Relaxed structures from a DFT study of these cases:
- an inhibitor layer of (dimethylamino)trimethylsilane (bound by SiMe3(NMe2) + H* → SiC3H9* + C2H7N) on wurtzite CoO(0001) with 5.7 bridging OH per nm² (a model of cobalt's native oxide)
- a full inhibitor layer of (dimethylamino)trimethylsilane (bound by SiMe3(NMe2) + H* → SiC3H9* + C2H7N) on wurtzite CoO(0001) with 5.7 bridging OH per nm² (a model of cobalt's native oxide)

They can include metastable forms and reference structures, such as a clean host or a free molecule. Learned potentials proposed many of the starting structures, and made any amorphous part.

A slab (C9Co48H40O56Si3), relaxed in r2SCAN+rVV10 with the first 40 atoms held:
156
Lattice="12.7368 0 0 -6.3684 11.0304 0 0 0 25" pbc="T T F"
H 1.754 0.906 6.001
H 8.122 0.905 6.001
H 0.161 3.662 6
H 6.529 3.664 6.001
H -1.429 6.42 6.001
H 4.937 6.42 6.001
H -3.023 9.176 6.001
H 3.343 9.177 6.001
O 1.616 0.841 6.953
O 7.983 0.842 6.953
O 4.662 0.851 7.036
O 11.029 0.853 7.035
O 0.023 3.599 6.952
O 3.07 3.609 7.035
O 6.391 3.6 6.953
O 9.437 3.61 7.036
O -1.568 6.356 6.953
O 1.477 6.366 7.035
O 4.799 6.357 6.953
O 7.845 6.368 7.035
O -3.161 9.113 6.953
O -0.115 9.124 7.035
O 3.206 9.114 6.953
O 6.253 9.125 7.036
Co -0.131 1.685 7.573
Co 6.237 1.686 7.574
Co -1.722 4.443 7.574
Co 4.645 4.444 7.574
Co -3.314 7.199 7.574
Co 3.053 7.201 7.574
Co -4.906 9.958 7.574
Co 1.461 9.959 7.574
Co 3.227 1.888 7.74
Co 9.595 1.89 7.74
Co 1.635 4.645 7.739
Co 8.002 4.647 7.74
Co 0.044 7.403 7.741
Co 6.411 7.405 7.739
Co -1.549 10.16 7.74
Co 4.818 10.162 7.739
O -0.052 1.829 9.518
O 6.322 1.833 9.512
O -1.64 4.594 9.517
O 4.722 4.585 9.516
O -3.239 7.345 9.519
O 3.128 7.342 9.518
O -4.826 10.107 9.512
O 1.543 10.102 9.514
O 3.216 1.865 9.701
O 9.591 1.87 9.701
O 1.617 4.62 9.703
O 7.988 4.628 9.702
O 0.033 7.377 9.703
O 6.403 7.383 9.702
O -1.564 10.133 9.7
O 4.803 10.138 9.702
Co 1.563 0.925 10.119
Co 7.938 0.926 10.104
Co -0.033 3.679 10.127
Co 6.338 3.683 10.119
Co -1.624 6.445 10.121
Co 4.748 6.439 10.103
Co -3.219 9.197 10.124
Co 3.153 9.194 10.12
Co 4.791 0.94 10.401
Co 11.157 0.94 10.416
Co 3.19 3.698 10.414
Co 9.562 3.706 10.409
Co 1.6 6.451 10.419
Co 7.97 6.458 10.421
Co 0.011 9.213 10.409
Co 6.382 9.221 10.408
O 1.565 0.851 12.038
O 7.953 0.856 12.023
O 6.334 3.598 12.039
O -1.626 6.391 12.045
O 4.754 6.366 12.024
O -3.232 9.127 12.043
O 3.144 9.102 12.042
O -0.043 3.593 12.051
O 4.782 0.907 12.378
O 11.13 0.901 12.404
O 3.175 3.676 12.394
O 9.55 3.691 12.384
O 1.572 6.412 12.409
O 7.943 6.424 12.412
O 0.008 9.191 12.385
O 6.366 9.198 12.384
Co 0.055 1.81 12.745
Co 6.436 1.813 12.725
Co -1.536 4.611 12.723
Co 4.832 4.593 12.722
Co 3.237 7.319 12.732
Co 1.655 10.115 12.729
Co -3.141 7.357 12.753
Co -4.726 10.113 12.766
Co 3.062 1.767 13.036
Co 9.426 1.775 13.022
Co 1.437 4.52 13.044
Co 7.808 4.53 13.04
Co -0.135 7.288 13.044
Co 6.23 7.291 13.015
Co -1.723 10.047 13.026
Co 4.623 10.038 13.031
O 1.412 2.614 14.091
O 7.797 2.626 14.06
O 4.606 8.134 14.056
O -1.77 8.176 14.073
O -3.361 10.913 14.102
O -0.229 5.348 14.188
O 6.132 5.33 14.182
O 2.959 10.86 14.179
H 1.317 2.52 15.042
H 7.704 2.494 15.007
H 4.514 8.002 15.003
H -1.881 8.101 15.023
H -3.462 10.855 15.054
H 5.421 2.478 15.236
H -0.947 2.494 15.321
H 3.911 3.383 15.347
H 10.284 3.41 15.317
H 2.216 8.045 15.27
H 0.74 8.989 15.478
Si -0.554 4.946 15.744
Si 5.82 4.911 15.736
Si 2.711 10.463 15.75
C -1.481 3.312 15.816
C 4.907 3.267 15.794
C 1.758 8.845 15.861
H 3.774 6.299 16.033
H -2.578 6.37 16.016
H 5.09 9.751 16.124
H 7.063 0.842 16.178
H 8.189 4.244 16.237
H 1.796 4.231 16.284
C -1.656 6.211 16.582
C 4.704 6.154 16.589
C 4.354 10.366 16.649
H 11.147 0.34 16.735
C 8.04 0.707 16.654
H 8.543 1.676 16.716
C 7.415 4.847 16.718
C 1.032 4.864 16.74
H 5.195 7.122 16.724
H -1.14 7.168 16.706
H 4.768 2.919 16.822
H 1.46 5.866 16.829
H 7.82 5.857 16.828
H -1.676 3.012 16.852
H 1.676 8.495 16.895
H 4.427 5.794 17.585
H -1.943 5.866 17.579
H 7.854 0.378 17.681
H 7.255 4.447 17.723
H 4.24 9.968 17.661
H 0.85 4.495 17.754
